Relaxed crystal structures

Sr2CaWO6 (Imm2), relaxed in r2SCAN:
{"group": "Imm2", "cell": {"a": 5.834, "b": 8.261, "c": 5.873}, "sites": [["Sr", "4d", 0, 0.2497, 0], ["Ca", "2a", 0, 0, 0.4772], ["W", "2b", 0, 0.5, 0.473], ["O", "4c", 0.2629, 0, 0.1947], ["O", "4c", 0.2739, 0, 0.7339], ["O", "4d", 0, 0.2688, 0.4615]]}

Sr2ThHfO6 (P21/c), relaxed in r2SCAN:
{"group": "P2_1/n", "cell": {"a": 5.938, "b": 6.072, "c": 8.474, "beta": 90.34}, "sites": [["Sr", "4e", 0.9879, 0.0431, 0.2494], ["Th", "2c", 0, 0.5, 0], ["Hf", "2b", 0.5, 0, 0], ["O", "4e", 0.0987, 0.4631, 0.2634], ["O", "4e", 0.6904, 0.283, 0.0551], ["O", "4e", 0.217, 0.1939, 0.9491]]}

Sr2HfSiO6 (Fm-3m), relaxed in r2SCAN:
{"group": "Fm-3m", "cell": {"a": 7.739}, "sites": [["Sr", "8c", 0.25, 0.25, 0.25], ["Si", "4a", 0, 0, 0], ["Hf", "4b", 0.5, 0.5, 0.5], ["O", "24e", 0.2333, 0, 0]]}

Sr2SiO3(CO3) (P21), relaxed in r2SCAN:
{"group": "P2_1", "cell": {"a": 5.252, "b": 4.287, "c": 12.552, "beta": 102.55}, "sites": [["Sr", "2a", 0.643, 0.9605, 0.1376], ["Sr", "2a", 0.1759, 0.446, 0.3682], ["Si", "2a", 0.1024, 0.4012, 0.0753], ["C", "2a", 0.6584, 0.853, 0.3718], ["O", "2a", 0.063, 0.0233, 0.0467], ["O", "2a", 0.405, 0.469, 0.0847], ["O", "2a", 0.9677, 0.4697, 0.175], ["O", "2a", 0.4378, -0.0475, 0.3155], ["O", "2a", 0.8738, -0.0484, 0.3498], ["O", "2a", 0.6643, 0.645, 0.4463]]}

Sr2SiO3(CO3) (P21), relaxed in r2SCAN:
{"group": "P2_1", "cell": {"a": 5.203, "b": 4.357, "c": 12.697, "beta": 105.09}, "sites": [["Sr", "2a", 0.6533, 0.96, 0.1321], ["Sr", "2a", 0.1776, 0.6146, 0.3803], ["Si", "2a", 0.1143, 0.4192, 0.076], ["C", "2a", 0.6662, 1.0186, 0.3798], ["O", "2a", 0.065, 0.0475, 0.0462], ["O", "2a", 0.4198, 0.4743, 0.0797], ["O", "2a", 1.0015, 0.4989, 0.1778], ["O", "2a", 0.4816, 1.1311, 0.4185], ["O", "2a", 0.9064, 1.1226, 0.4091], ["O", "2a", 0.6137, 0.7864, 0.3145]]}

Sr2SiO3(CO3) (P21), relaxed in r2SCAN:
{"group": "P2_1", "cell": {"a": 5.235, "b": 4.325, "c": 12.287, "beta": 101.28}, "sites": [["Sr", "2a", 0.6345, 0.8972, 0.1392], ["Sr", "2a", 0.1615, 0.4605, 0.3726], ["Si", "2a", 0.0993, 0.3514, 0.0763], ["C", "2a", 0.6441, 0.0591, 0.3735], ["O", "2a", 0.0568, -0.0227, 0.0479], ["O", "2a", 0.4031, 0.4127, 0.0852], ["O", "2a", 0.9609, 0.4323, 0.1773], ["O", "2a", 0.4252, 0.963, 0.3165], ["O", "2a", 0.861, 0.9411, 0.3578], ["O", "2a", 0.6499, 0.2806, 0.4439]]}
